Relaxed structures from a DFT study of Ge on Si's site next to interstitial H in SiO2 (P3221)

They can include metastable forms, forms that only their symmetry keeps from distorting, and reference structures, such as a clean host or a free molecule. Many lattices were held, and may come from another functional. Learned potentials proposed many of the starting structures, and made any amorphous part.

A supercell with the defect (1 Ge, 1 H, 96 O and 47 Si atoms, charge -1), relaxed in r2SCAN:
145
Lattice="-12.2981 4.2602 0 -2.4596 -12.7805 0 7.3788 4.2602 10.8321" pbc="T T T"
Si -6.186 -10.527 0.033
Si -3.625 -6.222 0.001
Si -6.107 -1.979 0.017
Si -8.551 -6.242 0.053
H -14.012 -5.125 0.062
Ge -13.329 -7.605 0.642
O -7.034 -6.013 0.575
O -2.164 -5.987 0.65
O -9.547 -1.789 0.627
O -7.112 2.519 0.597
O -4.645 -1.753 0.653
O -12.088 2.372 0.738
O -4.864 -10.115 0.821
O -11.974 -6.308 0.818
O -2.359 -10.602 0.952
O -2.234 -2.653 1.085
O -11.99 -2.54 1.147
O -4.739 1.596 1.106
O -9.561 1.819 1.083
O -4.604 -6.748 1.181
O -7.096 -2.453 1.205
O -9.403 -6.726 1.331
Si -3.697 -10.644 1.798
Si -6.08 -6.513 1.786
Si -1.15 -6.544 1.782
Si -8.573 -2.261 1.825
Si -3.634 -2.295 1.79
Si -10.972 1.984 1.834
Si -6.155 1.964 1.772
Si -10.904 -6.597 1.952
O -6.627 -7.888 2.425
O -1.691 -7.913 2.435
O -6.75 0.618 2.422
O -1.626 0.665 2.384
O -9.064 -3.653 2.468
O -4.199 -3.633 2.481
O -11.393 0.559 2.479
O -11.231 -8.001 2.729
O -3.45 -1.157 2.919
O -5.993 3.075 2.931
O -6.056 -5.398 2.964
O -1.022 -5.433 2.96
O -8.57 -1.148 3.003
O -3.61 -9.644 3.073
O -10.896 -5.426 3.086
O 1.451 -1.219 3.054
Si -7.542 -8.546 3.581
Si -2.616 -8.504 3.616
Si -5.138 -4.254 3.637
Si -0.082 -4.296 3.612
Si -7.636 0.011 3.625
Si -2.529 0.006 3.551
Si -9.947 -4.275 3.674
Si -9.945 4.227 3.69
O -3.531 -7.317 4.208
O -1.02 -3.124 4.211
O -3.499 1.112 4.215
O 1.396 1.183 4.179
O -8.499 -7.442 4.264
O -6.073 -3.108 4.281
O -8.551 1.165 4.285
O -10.84 -3.123 4.366
O -1.574 -0.61 4.706
O -4.118 3.612 4.724
O -1.678 -9.109 4.792
O -8.957 -4.891 4.796
O -4.201 -4.867 4.804
O 0.813 -4.89 4.822
O -6.657 -0.594 4.757
O -9.214 3.63 5.004
Si -8.512 -6.31 5.417
Si -3.608 -6.242 5.401
Si -6.098 -1.955 5.421
Si -1.107 -2.004 5.376
Si -3.606 2.229 5.377
Si 1.312 2.265 5.383
Si 1.352 -6.246 5.508
Si -8.591 2.235 5.502
O -7.027 -6.141 6.013
O -2.136 -6.001 6.015
O -4.611 -1.684 5.986
O -7.096 2.528 6.029
O 0.33 -1.799 6.079
O -2.168 2.455 6.069
O 2.76 2.491 6.061
O -9.52 -1.708 6.205
O -2.165 -2.487 6.494
O -4.643 1.728 6.511
O 0.307 1.718 6.53
O -4.559 -6.835 6.565
O 0.31 -6.734 6.646
O -7.05 -2.436 6.63
O -7.072 6.021 6.591
O 2.77 -2.603 6.688
Si -3.625 -2.248 7.145
Si -6.028 -6.612 7.191
Si -1.179 -6.505 7.217
Si -1.14 1.944 7.206
Si -6.09 1.984 7.172
Si 3.767 2.015 7.232
Si 1.299 -2.289 7.28
Si -8.48 -2.224 7.345
O -4.188 -3.655 7.687
O -1.699 -7.899 7.841
O -6.684 0.618 7.762
O -4.088 4.783 7.834
O -8.985 -3.647 7.918
O 0.713 -3.634 7.944
O -1.636 0.56 7.869
O 3.239 0.655 7.919
O -5.983 -5.48 8.324
O -3.521 -1.174 8.343
O -1.195 -5.378 8.374
O 1.374 -1.128 8.401
O -5.995 3.078 8.361
O -1.059 3.065 8.367
O 3.843 3.162 8.371
O 3.892 -5.414 8.549
Si -5.09 -4.252 8.9
Si -2.619 -0.029 9.021
Si -5.057 4.221 8.999
Si -0.164 4.241 9.003
Si 2.343 -8.514 9.055
Si -0.276 -4.248 9.065
Si 2.284 0.027 9.062
Si -7.502 0.093 9.065
O -6.021 -3.174 9.603
O 3.772 -3.008 9.6
O -3.537 1.163 9.601
O -5.986 5.398 9.593
O -1.129 5.353 9.643
O 1.438 -7.338 9.683
O -1.199 -3.094 9.705
O 1.314 1.158 9.684
O -4.048 -4.89 9.989
O 0.597 -4.909 10.243
O -1.734 -0.61 10.246
O -6.429 -0.186 10.21
O -4.16 3.627 10.203
O 5.676 3.591 10.236
O 0.779 3.662 10.183
O 3.205 -0.552 10.257
Si -1.173 6.539 10.742
Si -3.626 2.229 10.81
Si 6.186 2.178 10.825
